Relaxed structures: CuCd2InS4

In CuCd2InS4, every Cu atom was replaced by Li or Au. Each began in the structure of CuCd2InS4, and the atoms and the lattice relaxed within its symmetry.

CuCd2InS4 (I-42m), relaxed in HSE06 (our DFT code):
{"group": "I-42m", "cell": {"a": 5.71, "c": 11.518}, "sites": [["Cd", "4d", 0, 0.5, 0.25], ["Cu", "2a", 0, 0, 0], ["In", "2b", 0, 0, 0.5], ["S", "8i", 0.2411, 0.2411, 0.8837]]}

CuCd2InS4 (I-42m), relaxed in HISS (our DFT code):
{"group": "I-42m", "cell": {"a": 5.683, "c": 11.456}, "sites": [["Cd", "4d", 0, 0.5, 0.25], ["Cu", "2a", 0, 0, 0], ["In", "2b", 0, 0, 0.5], ["S", "8i", 0.2426, 0.2426, 0.8834]]}

CuCd2InS4 (I-42m), relaxed in rev-vdW-DF2 (CP2K):
{"group": "I-42m", "cell": {"a": 5.726, "c": 11.598}, "sites": [["Cd", "4d", 0, 0.5, 0.25], ["Cu", "2a", 0, 0, 0], ["In", "2b", 0, 0, 0.5], ["S", "8i", 0.2354, 0.2354, 0.8848]]}

LiCd2InS4 (I-42m), relaxed in PBEsol (our DFT code):
{"group": "I-42m", "cell": {"a": 5.757, "c": 11.374}, "sites": [["Cd", "4d", 0, 0.5, 0.25], ["In", "2b", 0, 0, 0.5], ["Li", "2a", 0, 0, 0], ["S", "8i", 0.2467, 0.2467, 0.8804]]}

LiCd2InS4 (I-42m), relaxed in r2SCAN (our DFT code):
{"group": "I-42m", "cell": {"a": 5.802, "c": 11.468}, "sites": [["Cd", "4d", 0, 0.5, 0.25], ["In", "2b", 0, 0, 0.5], ["Li", "2a", 0, 0, 0], ["S", "8i", 0.2481, 0.2481, 0.8809]]}

LiCd2InS4 (I-42m), relaxed in HISS (our DFT code):
{"group": "I-42m", "cell": {"a": 5.779, "c": 11.399}, "sites": [["Cd", "4d", 0, 0.5, 0.25], ["In", "2b", 0, 0, 0.5], ["Li", "2a", 0, 0, 0], ["S", "8i", 0.25, 0.25, 0.8807]]}

AuCd2InS4 (I-42m), unstable to distortion according to a learned potential, relaxed in HSE06 (our DFT code):
{"group": "I-42m", "cell": {"a": 5.861, "c": 11.578}, "sites": [["Au", "2a", 0, 0, 0], ["Cd", "4d", 0, 0.5, 0.25], ["In", "2b", 0, 0, 0.5], ["S", "8i", 0.2454, 0.2454, 0.3779]]}

AuCd2InS4 (I-42m), unstable to distortion according to a learned potential, relaxed in HISS (our DFT code):
{"group": "I-42m", "cell": {"a": 5.83, "c": 11.51}, "sites": [["Au", "2a", 0, 0, 0], ["Cd", "4d", 0, 0.5, 0.25], ["In", "2b", 0, 0, 0.5], ["S", "8i", 0.2443, 0.2443, 0.3778]]}

AuCd2InS4 (I-42m), unstable to distortion according to a learned potential, relaxed in rev-vdW-DF2 (CP2K):
{"group": "I-42m", "cell": {"a": 5.893, "c": 11.639}, "sites": [["Au", "2a", 0, 0, 0], ["Cd", "4d", 0, 0.5, 0.25], ["In", "2b", 0, 0, 0.5], ["S", "8i", 0.2493, 0.2493, 0.3785]]}
